Relaxed surfaces of Th7Os3 (P63mc)

Miller indices refer to the conventional cell with roughly a = 10.0 Å, c = 6.4 Å. A slab's termination, or an adsorbate's site, needn't be the most stable one. Unless it was free, the lattice is the bulk crystal's, which may come from another functional.

A (10-10) slab (6 Os and 14 Th atoms), relaxed in RPBE:
20
Lattice="6.3986 0 0 0 10.088 0 0 0 22.9744" pbc="T T F"
Th 3.714 5.044 7.903
Th 1.269 2.004 8.311
Th 1.269 8.084 8.311
Os 4.959 2.822 8.902
Os 4.959 7.266 8.902
Th 4.511 0 9.22
Th 0.093 5.044 10.113
Os 1.681 0 10.188
Th 3.284 3.163 11.155
Th 3.284 6.925 11.155
Th 0.084 1.881 11.82
Th 0.084 8.207 11.82
Os 4.881 5.044 12.787
Th 3.292 0 12.861
Th 1.312 5.044 13.755
Os 1.76 2.222 14.072
Os 1.76 7.866 14.072
Th 4.468 3.04 14.664
Th 4.468 7.048 14.664
Th 0.515 0 15.071

A (10-10) slab with C added as an adsorbate (1 C, 6 Os and 14 Th atoms), relaxed in RPBE with the first 10 atoms held:
21
Lattice="6.3986 0 0 0 10.088 0 0 0 22.9744" pbc="T T F"
Th 3.714 5.044 6.653
Th 1.269 2.004 7.061
Th 1.269 8.084 7.061
Os 4.959 2.822 7.652
Os 4.959 7.266 7.652
Th 4.511 0 7.97
Os 1.681 0 8.938
Th 0.093 5.044 8.863
Th 3.284 3.163 9.905
Th 3.284 6.925 9.905
Th 0.066 1.825 10.666
Th 0.066 8.263 10.666
Th 3.325 0 11.534
Os 4.979 5.044 11.553
C 5.666 0 12.203
Th 1.37 5.044 12.552
Os 1.917 2.29 12.805
Os 1.917 7.798 12.805
Th 4.553 2.979 13.388
Th 4.553 7.109 13.388
Th 0.701 0 13.974

A (10-10) slab with C added as an adsorbate (1 C, 6 Os and 14 Th atoms), relaxed in RPBE with the first 10 atoms held:
21
Lattice="6.3986 0 0 0 10.088 0 0 0 22.9744" pbc="T T F"
Th 3.714 5.044 6.653
Th 1.269 2.004 7.061
Th 1.269 8.084 7.061
Os 4.959 2.822 7.652
Os 4.959 7.266 7.652
Th 4.511 0 7.97
Os 1.681 0 8.938
Th 0.093 5.044 8.863
Th 3.284 3.163 9.905
Th 3.284 6.925 9.905
Th 0.062 1.859 10.576
Th 0.073 8.22 10.632
Os 4.969 5.155 11.536
Th 3.294 0.031 11.58
Th 1.311 5.056 12.499
C 5.341 9.296 12.627
Os 1.757 2.295 12.772
Os 1.938 7.832 12.776
Th 4.458 3.12 13.34
Th 4.463 7.275 13.577
Th 0.608 10.057 13.999
